Relaxed structures: Fm-3m LiBr(100) on F-43m GaAs(100)

2 cells of LiBr(100) on 2 of GaAs(100), with [010] along [001]; the film is strained by +3.8% and +3.8% in the plane and −2.2% along its normal. The learned potential PET-MAD placed the film on the substrate, for up to three pairs of terminations. DFT then relaxed up to 6 Å on each side of the interface, with the rest of the substrate held and the rest of the film rigid, and the same atoms of each slab alone.

The interface (16 As, 14 Br, 16 Ga and 14 Li atoms), relaxed in r2SCAN+rVV10:
60
Lattice="3.9949 3.9949 0 -3.9949 3.9949 0 0 0 51.84" pbc="T T F"
Ga -3.994 3.994 6.57
As -0.006 2.286 6.665
As -0.003 5.702 6.665
Ga 1.994 1.995 8.173
Ga 1.993 5.991 8.172
As -2 3.992 9.62
As 1.999 3.991 9.619
Ga 0 0 11.028
Ga 0 3.995 11.028
As 0 1.998 12.44
As 0 5.992 12.44
Ga -1.998 1.998 13.853
Ga 1.998 1.998 13.853
As -1.998 3.995 15.265
As 1.997 3.995 15.265
Ga 0 0 16.677
Ga 0 3.995 16.677
As 0 1.998 18.09
As 0 5.992 18.09
Ga -1.998 1.998 19.502
Ga 1.998 1.998 19.502
As -1.998 3.995 20.915
As 1.997 3.995 20.915
Ga 0 0.001 22.328
Ga 0 3.996 22.315
As -0.002 2.008 23.731
As -0.002 5.983 23.73
Ga 1.996 1.998 25.154
Ga 1.995 5.993 25.154
As -2.281 3.996 26.62
As 2.275 3.996 26.62
Ga -0.003 3.995 27.054
Li -2.266 3.998 29.347
Li 2.256 4 29.347
Br -0.004 2.083 29.357
Br -0.004 5.914 29.357
Li -0.006 2.092 31.992
Br -2.034 4 32.001
Br 2.024 4 32.001
Li -0.007 5.912 31.992
Br -0.005 2.004 34.653
Li -2.002 4.002 34.653
Li 1.993 4.002 34.653
Br -0.005 5.999 34.653
Li -0.005 2.004 37.315
Br -2.002 4.002 37.315
Br 1.993 4.002 37.315
Li -0.005 5.999 37.315
Br -0.005 2.004 39.976
Li -2.002 4.002 39.976
Li 1.993 4.002 39.976
Br -0.005 5.999 39.976
Br -2.004 3.997 42.598
Br 1.991 3.997 42.598
Li 0.01 2.014 42.678
Li 0.01 6.009 42.678
Li -1.998 4.005 45.126
Li 1.996 4.005 45.126
Br -0.002 2 45.338
Br -0.002 5.995 45.338

The strained slab of Fm-3m LiBr(100) alone (14 Br and 14 Li atoms), relaxed in r2SCAN+rVV10:
28
Lattice="3.9949 3.9949 0 -3.9949 3.9949 0 0 0 30.24" pbc="T T F"
Br -0.008 2.005 7.097
Br -0.008 6 7.097
Li -2.006 4.006 7.309
Li 1.989 4.006 7.309
Li -0.009 2.01 9.757
Br -2.005 4.005 9.837
Br 1.99 4.005 9.837
Li -0.009 6.005 9.757
Br -0.009 2.01 12.458
Li -2.006 4.007 12.458
Li 1.989 4.007 12.458
Br -0.009 6.005 12.458
Li -0.009 2.01 15.12
Br -2.006 4.007 15.12
Br 1.989 4.007 15.12
Li -0.009 6.005 15.12
Br -0.009 2.01 17.781
Li -2.006 4.007 17.781
Li 1.989 4.007 17.781
Br -0.009 6.005 17.781
Br -2.008 4.003 20.404
Br 1.987 4.003 20.404
Li 0.007 2.02 20.484
Li 0.007 6.015 20.484
Li -2.002 4.011 22.931
Li 1.993 4.011 22.931
Br -0.006 2.006 23.143
Br -0.006 6.001 23.143

The interface (16 As, 14 Br, 16 Ga and 14 Li atoms), relaxed in r2SCAN+rVV10:
60
Lattice="3.9949 3.9949 0 -3.9949 3.9949 0 0 0 56" pbc="T T F"
As 0.002 5.972 7.08
Ga -1.498 5.989 8.865
Ga 1.494 5.989 8.872
As -1.999 3.994 10.192
As 1.998 3.991 10.193
Ga 0 0.022 11.625
Ga -0.001 3.974 11.624
As 0 1.998 13.04
As 0 5.992 13.04
Ga -1.998 1.998 14.452
Ga 1.998 1.998 14.452
As -1.998 3.995 15.864
As 1.997 3.995 15.864
Ga 0 0 17.277
Ga 0 3.995 17.277
As 0 1.998 18.689
As 0 5.992 18.689
Ga -1.998 1.998 20.102
Ga 1.998 1.998 20.102
As -1.998 3.995 21.514
As 1.997 3.995 21.514
Ga 0 0 22.927
Ga 0 3.995 22.927
As 0.033 1.998 24.349
As -0.022 5.993 24.33
Ga 1.988 5.994 25.692
Ga -1.969 5.994 25.816
As -2.056 3.931 27.185
As 1.94 4.063 27.186
Ga -0.063 0.482 28.532
Ga -0.064 3.517 28.53
As 0.676 2.001 30.151
Br -2.258 3.99 32.887
Br 1.736 4.033 32.884
Li -0.451 2.017 32.962
Li -0.414 6.017 33.086
Li -2.276 4.026 35.545
Li 1.722 4.032 35.544
Br -0.267 2.014 35.581
Br -0.275 6.01 35.611
Li -0.276 2.017 38.241
Br -2.273 4.014 38.241
Br 1.722 4.014 38.241
Li -0.276 6.012 38.241
Br -0.276 2.017 40.902
Li -2.273 4.014 40.902
Li 1.722 4.014 40.902
Br -0.276 6.012 40.902
Li -0.276 2.017 43.564
Br -2.273 4.014 43.564
Br 1.722 4.014 43.564
Li -0.276 6.012 43.564
Br -0.277 2.012 46.186
Br -0.277 6.007 46.186
Li -2.258 4.024 46.266
Li 1.737 4.025 46.266
Li -0.272 2.021 48.714
Li -0.272 6.015 48.714
Br -2.271 4.01 48.926
Br 1.724 4.01 48.926
